Relaxed structures from a DFT study of these cases:
- GeCl4 adsorbed on Si(100)-(2×1), with one Cl on each dimer atom
- the reaction GeCl4 → GeCl3* + Cl* (opening one of the surface's Si-Si bonds) on Si(100)-(2×1), with one Cl on each dimer atom

They can include metastable forms and reference structures, such as a clean host or a free molecule. Learned potentials proposed many of the starting structures, and made any amorphous part.

A slab (Cl12GeH16Si56), relaxed in r2SCAN+rVV10 with the first 32 atoms held:
85
Lattice="10.8715 0 0 0 10.8715 0 0 0 30" pbc="T T F"
H 0.805 0.805 6.004
H 6.24 0.804 6
H 1.913 1.913 6.004
H 7.35 1.914 6
H 3.523 3.523 6.004
H 8.958 3.522 6
H 4.63 4.63 6.004
H 10.068 4.632 6
H 0.804 6.24 6
H 6.241 6.241 6.004
H 7.348 7.348 6.004
H 1.914 7.35 6
H 3.522 8.958 6
H 8.959 8.959 6.004
H 4.632 10.068 6
H 10.066 10.066 6.004
Si 0 0 6.927
Si 5.436 0 6.927
Si 2.718 2.718 6.927
Si 8.154 2.718 6.927
Si 0 5.436 6.927
Si 5.436 5.436 6.927
Si 2.718 8.154 6.927
Si 8.154 8.154 6.927
Si 4.077 1.359 8.286
Si 9.513 1.359 8.286
Si 1.359 4.077 8.286
Si 6.795 4.077 8.286
Si 4.077 6.795 8.286
Si 9.513 6.795 8.286
Si 1.359 9.513 8.286
Si 6.795 9.513 8.286
Si 8.132 0.022 9.643
Si 5.458 2.696 9.642
Si 10.849 2.74 9.643
Si 8.175 5.415 9.643
Si 2.696 5.458 9.643
Si 0.022 8.132 9.642
Si 5.415 8.175 9.644
Si 2.74 10.849 9.642
Si 1.359 1.359 10.92
Si 4.079 4.078 10.92
Si 6.795 6.795 10.925
Si 9.511 9.51 10.92
Si 6.794 1.359 11.077
Si 9.512 4.078 11.077
Si 1.359 6.796 11.077
Si 4.077 9.513 11.078
Si 2.721 2.719 12.239
Si 5.436 5.435 12.248
Si 8.154 8.154 12.247
Si 0 10.869 12.239
Si 5.436 0 12.475
Si 8.152 2.719 12.473
Si -0.001 5.438 12.473
Si 2.718 8.154 12.475
Si 9.578 1.291 13.716
Si 4.01 1.426 13.722
Si 1.427 4.012 13.716
Si 6.729 4.142 13.73
Si 4.142 6.729 13.728
Si 9.448 6.861 13.729
Si 6.86 9.448 13.728
Si 1.292 9.579 13.722
Si 2.214 0.504 14.933
Si 0.501 2.217 14.923
Si 4.929 3.221 14.94
Si 3.218 4.932 14.939
Si 7.651 5.939 14.942
Si 5.939 7.65 14.941
Si 10.368 8.661 14.94
Si 8.658 10.371 14.938
Cl 10.835 2.754 16.836
Cl 8.169 0.005 16.873
Cl 5.418 2.724 16.879
Cl 2.714 5.42 16.874
Cl 8.146 5.445 16.879
Cl 5.444 8.145 16.876
Cl 10.866 8.172 16.878
Cl 2.725 10.865 16.859
Cl 0.145 0.126 19.541
Cl 2.599 2.583 19.535
Cl 10.194 3.403 20.272
Ge 0.817 1.912 20.456
Cl 1.185 1.548 22.507

A slab (Cl12GeH16Si56), relaxed in r2SCAN+rVV10 with the first 32 atoms held:
85
Lattice="10.8715 0 0 0 10.8715 0 0 0 30" pbc="T T F"
H 0.805 0.805 6.004
H 6.24 0.804 6
H 1.913 1.913 6.004
H 7.35 1.914 6
H 3.523 3.523 6.004
H 8.958 3.522 6
H 4.63 4.63 6.004
H 10.068 4.632 6
H 0.804 6.24 6
H 6.241 6.241 6.004
H 7.348 7.348 6.004
H 1.914 7.35 6
H 3.522 8.958 6
H 8.959 8.959 6.004
H 4.632 10.068 6
H 10.066 10.066 6.004
Si 0 0 6.927
Si 5.436 0 6.927
Si 2.718 2.718 6.927
Si 8.154 2.718 6.927
Si 0 5.436 6.927
Si 5.436 5.436 6.927
Si 2.718 8.154 6.927
Si 8.154 8.154 6.927
Si 4.077 1.359 8.286
Si 9.513 1.359 8.286
Si 1.359 4.077 8.286
Si 6.795 4.077 8.286
Si 4.077 6.795 8.286
Si 9.513 6.795 8.286
Si 1.359 9.513 8.286
Si 6.795 9.513 8.286
Si 8.132 0.022 9.642
Si 5.458 2.696 9.643
Si 10.85 2.74 9.642
Si 8.175 5.415 9.643
Si 2.696 5.458 9.641
Si 0.022 8.132 9.644
Si 5.414 8.176 9.642
Si 2.74 10.85 9.644
Si 1.359 1.36 10.923
Si 4.075 4.077 10.921
Si 6.794 6.795 10.922
Si 9.512 9.514 10.923
Si 6.795 1.357 11.077
Si 9.513 4.076 11.077
Si 1.361 6.795 11.077
Si 4.079 9.513 11.078
Si -0.001 0.003 12.245
Si 2.718 2.718 12.247
Si 5.431 5.437 12.242
Si 8.153 8.155 12.244
Si 5.437 0 12.477
Si 8.155 2.715 12.473
Si 0.003 5.434 12.472
Si 2.72 8.153 12.474
Si 9.578 1.294 13.73
Si 4.013 1.425 13.727
Si 1.425 4.011 13.729
Si 6.726 4.14 13.715
Si 4.143 6.729 13.729
Si 9.451 6.861 13.718
Si 6.861 9.446 13.73
Si 1.296 9.581 13.721
Si 2.215 0.503 14.939
Si 0.504 2.215 14.944
Si 4.935 3.223 14.94
Si 3.221 4.932 14.943
Si 7.654 5.933 14.921
Si 5.945 7.645 14.942
Si 10.375 8.654 14.932
Si 8.662 10.363 14.941
Cl 8.157 5.392 16.842
Cl 2.716 0.001 16.872
Cl 0.011 2.716 16.879
Cl 5.439 2.728 16.874
Cl 2.722 5.428 16.879
Cl 0.016 8.143 16.857
Cl 5.462 8.124 16.885
Cl 8.172 10.852 16.882
Cl 10.748 5.571 19.474
Cl 8.333 8.057 19.571
Cl 7.509 4.796 20.382
Ge 9.02 6.275 20.478
Cl 9.504 6.657 22.501

A slab (Cl12GeH16Si56), relaxed in r2SCAN+rVV10 with the first 32 atoms held:
85
Lattice="10.8715 0 0 0 10.8715 0 0 0 30" pbc="T T F"
H 0.805 0.805 6.004
H 6.24 0.804 6
H 1.913 1.913 6.004
H 7.35 1.914 6
H 3.523 3.523 6.004
H 8.958 3.522 6
H 4.63 4.63 6.004
H 10.068 4.632 6
H 0.804 6.24 6
H 6.241 6.241 6.004
H 7.348 7.348 6.004
H 1.914 7.35 6
H 3.522 8.958 6
H 8.959 8.959 6.004
H 4.632 10.068 6
H 10.066 10.066 6.004
Si 0 0 6.927
Si 5.436 0 6.927
Si 2.718 2.718 6.927
Si 8.154 2.718 6.927
Si 0 5.436 6.927
Si 5.436 5.436 6.927
Si 2.718 8.154 6.927
Si 8.154 8.154 6.927
Si 4.077 1.359 8.286
Si 9.513 1.359 8.286
Si 1.359 4.077 8.286
Si 6.795 4.077 8.286
Si 4.077 6.795 8.286
Si 9.513 6.795 8.286
Si 1.359 9.513 8.286
Si 6.795 9.513 8.286
Si 8.133 0.022 9.642
Si 5.458 2.696 9.641
Si 10.851 2.74 9.643
Si 8.175 5.415 9.643
Si 2.697 5.457 9.641
Si 0.022 8.131 9.642
Si 5.414 8.176 9.642
Si 2.739 10.85 9.643
Si 1.358 1.357 10.924
Si 4.076 4.076 10.92
Si 6.795 6.796 10.922
Si 9.512 9.513 10.921
Si 6.795 1.358 11.076
Si 9.513 4.077 11.076
Si 1.359 6.795 11.076
Si 4.077 9.513 11.077
Si 2.719 2.718 12.243
Si 5.434 5.436 12.242
Si 8.152 8.157 12.244
Si -0.001 10.869 12.245
Si 5.436 0 12.473
Si 8.154 2.716 12.472
Si 0.001 5.436 12.473
Si 2.717 8.152 12.473
Si 9.578 1.292 13.724
Si 4.013 1.424 13.725
Si 1.426 4.012 13.724
Si 6.727 4.14 13.719
Si 4.14 6.728 13.726
Si 9.448 6.862 13.721
Si 6.86 9.449 13.729
Si 1.293 9.575 13.727
Si 2.216 0.501 14.935
Si 0.506 2.212 14.933
Si 4.934 3.222 14.941
Si 3.22 4.931 14.94
Si 7.647 5.94 14.924
Si 5.938 7.649 14.938
Si 10.365 8.657 14.941
Si 8.656 10.371 14.943
Cl 2.714 0.002 16.87
Cl 0.011 2.705 16.868
Cl 5.439 2.734 16.876
Cl 2.718 5.423 16.877
Cl 8.147 5.44 16.857
Cl 5.452 8.131 16.881
Cl 10.851 8.153 16.877
Cl 8.165 10.865 16.882
Cl 8.302 2.761 19.453
Cl 10.706 5.247 19.522
Ge 8.985 4.478 20.487
Cl 7.464 5.948 20.492
Cl 9.472 3.953 22.477

A slab (Cl12GeH16Si56), relaxed in r2SCAN+rVV10 with the first 32 atoms held:
85
Lattice="10.8715 0 0 0 10.8715 0 0 0 30" pbc="T T F"
H 0.805 0.805 6.004
H 6.24 0.804 6
H 1.913 1.913 6.004
H 7.35 1.914 6
H 3.523 3.523 6.004
H 8.958 3.522 6
H 4.63 4.63 6.004
H 10.068 4.632 6
H 0.804 6.24 6
H 6.241 6.241 6.004
H 7.348 7.348 6.004
H 1.914 7.35 6
H 3.522 8.958 6
H 8.959 8.959 6.004
H 4.632 10.068 6
H 10.066 10.066 6.004
Si 0 0 6.927
Si 5.436 0 6.927
Si 2.718 2.718 6.927
Si 8.154 2.718 6.927
Si 0 5.436 6.927
Si 5.436 5.436 6.927
Si 2.718 8.154 6.927
Si 8.154 8.154 6.927
Si 4.077 1.359 8.286
Si 9.513 1.359 8.286
Si 1.359 4.077 8.286
Si 6.795 4.077 8.286
Si 4.077 6.795 8.286
Si 9.513 6.795 8.286
Si 1.359 9.513 8.286
Si 6.795 9.513 8.286
Si 8.133 0.021 9.644
Si 5.458 2.696 9.641
Si 10.85 2.74 9.644
Si 8.174 5.416 9.643
Si 2.697 5.457 9.643
Si 0.021 8.131 9.642
Si 5.415 8.176 9.644
Si 2.739 10.85 9.643
Si 1.359 1.357 10.924
Si 4.08 4.077 10.923
Si 6.796 6.796 10.927
Si 9.511 9.51 10.923
Si 6.793 1.359 11.077
Si 9.512 4.078 11.076
Si 1.359 6.797 11.077
Si 4.078 9.513 11.079
Si 2.721 2.717 12.243
Si 0 10.867 12.245
Si 5.438 5.436 12.25
Si 8.154 8.154 12.253
Si 5.435 0 12.478
Si 8.15 2.719 12.473
Si 10.87 5.439 12.473
Si 2.718 8.153 12.477
Si 9.574 1.291 13.719
Si 4.01 1.424 13.73
Si 1.428 4.015 13.717
Si 6.73 4.142 13.732
Si 4.142 6.73 13.731
Si 9.448 6.859 13.735
Si 6.861 9.45 13.735
Si 1.293 9.578 13.73
Si 2.208 0.507 14.944
Si 0.499 2.221 14.92
Si 4.931 3.222 14.946
Si 3.217 4.933 14.944
Si 7.65 5.939 14.95
Si 5.937 7.652 14.948
Si 10.368 8.659 14.947
Si 8.658 10.373 14.948
Cl 10.835 2.755 16.834
Cl 2.685 0.015 16.884
Cl 5.432 2.724 16.881
Cl 2.709 5.425 16.877
Cl 8.142 5.447 16.889
Cl 5.437 8.149 16.883
Cl 10.861 8.173 16.886
Cl 8.178 10.869 16.888
Cl 2.86 2.683 19.493
Cl 10.853 0.807 19.926
Cl 10.708 4.27 20.021
Ge 1.005 2.569 20.502
Cl 1.34 2.533 22.591

A slab (Cl12GeH16Si56), relaxed in r2SCAN+rVV10 with the first 32 atoms held:
85
Lattice="10.8715 0 0 0 10.8715 0 0 0 30" pbc="T T F"
H 0.805 0.805 6.004
H 6.24 0.804 6
H 1.913 1.913 6.004
H 7.35 1.914 6
H 3.523 3.523 6.004
H 8.958 3.522 6
H 4.63 4.63 6.004
H 10.068 4.632 6
H 0.804 6.24 6
H 6.241 6.241 6.004
H 7.348 7.348 6.004
H 1.914 7.35 6
H 3.522 8.958 6
H 8.959 8.959 6.004
H 4.632 10.068 6
H 10.066 10.066 6.004
Si 0 0 6.927
Si 5.436 0 6.927
Si 2.718 2.718 6.927
Si 8.154 2.718 6.927
Si 0 5.436 6.927
Si 5.436 5.436 6.927
Si 2.718 8.154 6.927
Si 8.154 8.154 6.927
Si 4.077 1.359 8.286
Si 9.513 1.359 8.286
Si 1.359 4.077 8.286
Si 6.795 4.077 8.286
Si 4.077 6.795 8.286
Si 9.513 6.795 8.286
Si 1.359 9.513 8.286
Si 6.795 9.513 8.286
Si 8.132 0.022 9.643
Si 5.458 2.696 9.642
Si 10.85 2.74 9.643
Si 8.175 5.415 9.643
Si 2.696 5.458 9.643
Si 0.022 8.132 9.642
Si 5.414 8.176 9.643
Si 2.741 10.849 9.643
Si 1.36 1.359 10.922
Si 4.078 4.077 10.92
Si 6.794 6.795 10.924
Si 9.513 9.511 10.921
Si 6.793 1.359 11.076
Si 9.513 4.078 11.076
Si 1.359 6.796 11.076
Si 4.077 9.513 11.079
Si 2.721 2.718 12.242
Si 5.434 5.436 12.245
Si 8.154 8.155 12.246
Si 0.001 10.869 12.24
Si 5.436 0.001 12.475
Si 8.152 2.719 12.471
Si 0 5.439 12.472
Si 2.718 8.154 12.475
Si 9.576 1.292 13.715
Si 4.012 1.426 13.727
Si 1.428 4.015 13.717
Si 6.729 4.143 13.724
Si 4.141 6.729 13.727
Si 9.447 6.861 13.727
Si 6.861 9.449 13.726
Si 1.293 9.579 13.726
Si 2.211 0.508 14.937
Si 0.502 2.218 14.918
Si 4.934 3.222 14.94
Si 3.221 4.931 14.94
Si 7.648 5.94 14.938
Si 5.939 7.652 14.937
Si 10.367 8.659 14.938
Si 8.658 10.372 14.938
Cl 10.857 2.72 16.844
Cl 2.693 0.028 16.88
Cl 8.17 0.008 16.873
Cl 5.436 2.727 16.876
Cl 2.712 5.414 16.876
Cl 8.142 5.44 16.872
Cl 5.439 8.15 16.872
Cl 10.866 8.166 16.875
Cl 10.784 5.56 19.408
Cl 8.607 2.894 19.685
Cl 1.107 2.454 20.335
Ge 10.349 3.793 20.487
Cl 10.017 4.272 22.519

A slab (Cl12GeH16Si56), relaxed in r2SCAN+rVV10 with the first 32 atoms held:
85
Lattice="10.8715 0 0 0 10.8715 0 0 0 30" pbc="T T F"
H 0.805 0.805 6.004
H 6.24 0.804 6
H 1.913 1.913 6.004
H 7.35 1.914 6
H 3.523 3.523 6.004
H 8.958 3.522 6
H 4.63 4.63 6.004
H 10.068 4.632 6
H 0.804 6.24 6
H 6.241 6.241 6.004
H 7.348 7.348 6.004
H 1.914 7.35 6
H 3.522 8.958 6
H 8.959 8.959 6.004
H 4.632 10.068 6
H 10.066 10.066 6.004
Si 0 0 6.927
Si 5.436 0 6.927
Si 2.718 2.718 6.927
Si 8.154 2.718 6.927
Si 0 5.436 6.927
Si 5.436 5.436 6.927
Si 2.718 8.154 6.927
Si 8.154 8.154 6.927
Si 4.077 1.359 8.286
Si 9.513 1.359 8.286
Si 1.359 4.077 8.286
Si 6.795 4.077 8.286
Si 4.077 6.795 8.286
Si 9.513 6.795 8.286
Si 1.359 9.513 8.286
Si 6.795 9.513 8.286
Si 8.132 0.022 9.644
Si 5.458 2.696 9.643
Si 10.85 2.74 9.643
Si 8.176 5.415 9.642
Si 2.697 5.458 9.643
Si 0.021 8.133 9.643
Si 5.414 8.176 9.643
Si 2.74 10.85 9.642
Si 1.359 1.358 10.921
Si 4.078 4.077 10.922
Si 6.796 6.795 10.921
Si 9.512 9.514 10.925
Si 6.795 1.359 11.079
Si 9.512 4.077 11.076
Si 1.359 6.796 11.077
Si 4.077 9.514 11.076
Si 0.001 0.002 12.246
Si 2.718 2.716 12.242
Si 5.439 5.436 12.243
Si 8.152 8.154 12.245
Si 5.435 0 12.475
Si 8.154 2.719 12.475
Si 10.87 5.437 12.472
Si 2.718 8.156 12.472
Si 9.579 1.296 13.728
Si 4.011 1.425 13.727
Si 1.422 4.01 13.718
Si 6.73 4.144 13.727
Si 4.145 6.733 13.718
Si 9.446 6.861 13.725
Si 6.859 9.447 13.728
Si 1.293 9.579 13.726
Si 2.214 0.504 14.94
Si 0.505 2.218 14.941
Si 4.93 3.225 14.937
Si 3.22 4.935 14.922
Si 7.651 5.94 14.942
Si 5.938 7.649 14.941
Si 10.366 8.659 14.936
Si 8.656 10.37 14.937
Cl 2.709 5.441 16.85
Cl 2.71 0.006 16.876
Cl 0.019 2.725 16.877
Cl 5.413 2.742 16.879
Cl 8.152 5.446 16.878
Cl 5.43 8.133 16.877
Cl 10.862 8.162 16.868
Cl 8.159 10.867 16.872
Cl 2.612 8.199 19.489
Cl 0.293 5.645 19.61
Cl 3.604 5.016 20.393
Ge 2.041 6.434 20.509
Cl 1.649 6.884 22.538
